Relaxed structures from a DFT study of gaseous Ru(CO)(PH3); name: carbonyl(phosphine)ruthenium

They can include metastable forms and fragments. An ion may have rearranged or come apart. Learned potentials proposed many of the starting structures.

The neutral form of Ru(CO)(PH3) (1 C, 3 H, 1 O, 1 P and 1 Ru atoms, triplet), relaxed in ωB97X-D3(BJ):
7
pbc="F F F"
Ru 0.556 0.316 0.703
C 1.58 1.103 2.087
O 2.19 1.598 2.924
P -0.775 -0.564 -1.034
H -0.755 0.042 -2.308
H -2.178 -0.603 -0.89
H -0.619 -1.893 -1.482

The cation of Ru(CO)(PH3) (1 C, 3 H, 1 O, 1 P and 1 Ru atoms, charge +1, doublet), relaxed in ωB97X-D3(BJ):
7
pbc="F F F"
Ru -1.476 -0.145 -0.869
C -1.583 0.658 0.775
O -1.632 1.15 1.795
P 0.716 -0.365 -0.492
H 1.096 -1.128 0.622
H 1.431 -0.987 -1.531
H 1.449 0.816 -0.299

The anion of Ru(CO)(PH3) (1 C, 3 H, 1 O, 1 P and 1 Ru atoms, charge -1, doublet), relaxed in ωB97X-D3(BJ):
7
pbc="F F F"
Ru 0.84 0.711 0.132
C 1.744 1.096 1.683
O 2.211 1.223 2.751
P -0.765 -0.424 -0.948
H -1.219 -0.459 -2.314
H -2.088 -0.306 -0.445
H -0.723 -1.841 -0.858
